Relaxed surfaces of LiBa2Th2NOF8 (I-4m2)

Miller indices refer to the conventional cell with roughly a = 4.0 Å, c = 26.4 Å. A slab's termination, or an adsorbate's site, needn't be the most stable one. Unless it was free, the lattice is the bulk crystal's, which may come from another functional.

A (001) slab (4 Ba, 16 F, 2 Li, 2 N, 2 O and 4 Th atoms), relaxed in r2SCAN+rVV10 with the first 8 atoms held:
30
Lattice="3.9771 0 0 0 7.9542 0 0 0 29.2376" pbc="T T F"
Th 0 0 13.321
Th 0 3.977 13.321
N 1.989 0 14.619
O 0 1.989 14.619
N 1.989 3.977 14.619
O 0 5.966 14.619
Th 1.989 1.989 15.916
Th 1.989 5.966 15.916
Li 0 7.822 7.944
F 1.989 0.297 7.989
F 0 6.045 8.16
F 0 3.704 9.709
Ba 1.989 5.958 9.724
F 0 0.194 9.853
Ba 1.989 1.971 9.963
F 1.989 4 11.829
F 1.989 7.941 11.837
F 0 1.993 11.948
F 0 5.96 11.892
F 0 1.988 17.327
F 0 5.976 17.332
F 1.989 3.984 17.359
F 1.989 7.944 17.43
Ba 0 3.963 19.27
F 1.989 2.173 19.383
F 1.989 5.706 19.536
Ba 0 7.948 19.525
F 1.989 0.088 21.097
F 0 2.298 21.246
Li 1.989 1.865 21.296

A (116) slab (10 Ba, 40 F, 5 Li, 5 N, 5 O and 10 Th atoms), relaxed in r2SCAN+rVV10 with the first 27 atoms held:
75
Lattice="5.6244 0 0 0 15.859 0 0 0 27.7016" pbc="T T F"
Th 0 11.469 11.97
F 1.406 9.47 12.374
F 4.218 9.532 12.413
Ba 0 7.052 12.516
F 2.812 7.055 12.517
F 1.406 4.642 12.663
F 4.218 4.635 12.658
F 0 2.223 12.803
Ba 2.812 2.225 12.804
F 1.406 15.605 12.907
F 4.218 15.666 12.946
Th 2.812 13.667 13.35
Li 0 3.891 13.851
N 1.406 11.82 13.851
O 4.218 11.82 13.851
Th 2.812 9.973 14.351
F 1.406 8.036 14.794
F 4.218 7.974 14.755
F 0 5.559 14.899
Ba 2.812 5.556 14.897
F 1.406 3.139 15.039
F 4.218 3.146 15.044
Ba 0 0.729 15.186
F 2.812 0.727 15.184
F 4.218 14.108 15.288
F 1.406 14.17 15.327
Th 0 12.171 15.732
F 4.159 2.477 8.079
F 1.425 2.552 8.111
Ba 2.81 4.97 8.15
F 5.542 5.223 8.116
F 2.011 7.361 8.114
Th 2.759 0.826 8.811
Li 0.286 6.823 9.086
O 4.175 14.907 9.123
N 1.506 14.878 9.21
Th 2.844 13.102 9.67
F 4.18 11.04 9.93
F 1.457 11.112 10.015
F 4.117 6.112 10.211
F 5.622 8.367 10.152
Ba 2.822 8.587 10.184
F 1.376 5.973 10.347
F 2.834 3.625 10.391
Ba 5.599 3.689 10.38
F 4.173 1.271 10.627
F 1.393 1.357 10.637
Th 0.003 15.17 10.921
Li 2.804 5.389 11.499
O 1.413 13.316 11.489
N 4.214 13.324 11.479
Li 2.804 2.392 16.202
O 1.413 10.324 16.213
N 4.214 10.316 16.223
Th 0.003 8.471 16.78
F 1.393 6.425 17.064
F 4.173 6.51 17.074
Ba 5.599 4.092 17.322
F 2.834 4.156 17.311
F 1.376 1.808 17.355
F 4.117 1.67 17.49
Ba 2.822 15.054 17.518
F 5.622 15.273 17.55
F 1.457 12.528 17.687
F 4.18 12.6 17.772
Th 2.844 10.539 18.032
N 1.506 8.762 18.491
Li 0.286 0.958 18.616
O 4.175 8.733 18.578
Th 2.759 6.955 18.891
F 2.011 0.42 19.588
F 5.542 2.558 19.585
Ba 2.81 2.812 19.552
F 1.425 5.23 19.591
F 4.159 5.304 19.623

A (001) slab (4 Ba, 16 F, 2 Li, 2 N, 2 O and 4 Th atoms), relaxed in r2SCAN+rVV10 with the first 16 atoms held:
30
Lattice="5.6244 0 0 0 5.6244 0 0 0 29.2287" pbc="T T F"
Th 2.812 0 11.973
Th 0 2.812 11.973
F 4.218 1.406 13.378
F 1.406 4.218 13.378
F 1.406 1.406 13.451
F 4.218 4.218 13.451
Ba 0 0 15.423
F 2.812 0 15.42
F 0 2.812 15.42
Ba 2.812 2.812 15.423
Li 2.812 0 17.39
F 1.406 1.406 17.394
F 4.218 1.406 17.386
Li 0 2.812 17.39
F 1.406 4.218 17.386
F 4.218 4.218 17.394
F 1.406 1.406 7.992
F 4.218 1.406 8.084
F 1.406 4.218 8.084
Th 0.061 0.061 9.373
Th 2.751 2.751 9.373
N 4.218 4.218 10.545
N 1.406 1.406 10.707
O 4.218 1.406 10.735
O 1.406 4.218 10.735
F 2.974 0.161 19.391
F 5.463 2.651 19.391
Ba 2.762 2.863 19.364
Ba 0.05 5.574 19.364
F 1.406 4.218 20.936

A (001) slab (8 Ba, 32 F, 4 Li, 4 N, 4 O and 8 Th atoms), relaxed in r2SCAN+rVV10 with the first 34 atoms held:
60
Lattice="3.9771 0 0 0 7.9542 0 0 0 42.6664" pbc="T T F"
N 1.989 0 14.619
O 0 1.989 14.619
N 1.989 3.977 14.619
O 0 5.966 14.619
Th 1.989 1.989 15.916
Th 1.989 5.966 15.916
F 0 1.989 17.321
F 0 5.966 17.321
F 1.989 0 17.394
F 1.989 3.977 17.394
Ba 0 0 19.366
F 1.989 1.989 19.363
Ba 0 3.977 19.366
F 1.989 5.966 19.363
F 1.989 0 21.338
F 0 1.989 21.329
Li 1.989 1.989 21.333
F 1.989 3.977 21.338
F 0 5.966 21.329
Li 1.989 5.966 21.333
Ba 0 0 23.3
F 1.989 1.989 23.303
Ba 0 3.977 23.3
F 1.989 5.966 23.303
F 1.989 0 25.345
F 0 1.989 25.272
F 1.989 3.977 25.345
F 0 5.966 25.272
Th 1.989 1.989 26.75
Th 1.989 5.966 26.75
O 1.989 0 28.048
N 0 1.989 28.048
O 1.989 3.977 28.048
N 0 5.966 28.048
Li 0 7.831 7.946
F 1.989 0.307 7.992
F 0 6.054 8.153
F 0 3.71 9.71
Ba 1.989 5.962 9.716
F 0 0.196 9.856
Ba 1.989 1.975 9.972
F 1.989 4.01 11.83
F 1.989 7.933 11.836
F 0 5.961 11.888
F 0 1.994 11.952
Th 0 3.988 13.323
Th 0 7.944 13.32
Th 0 3.987 29.344
Th 0 7.945 29.347
F 0 1.996 30.785
F 1.989 3.997 30.76
F 1.989 7.947 30.755
F 0 5.957 30.859
Ba 1.989 1.976 32.692
F 0 0.185 32.808
F 0 3.722 32.961
Ba 1.989 5.959 32.958
F 0 6.055 34.528
F 1.989 0.311 34.668
Li 0 7.832 34.72
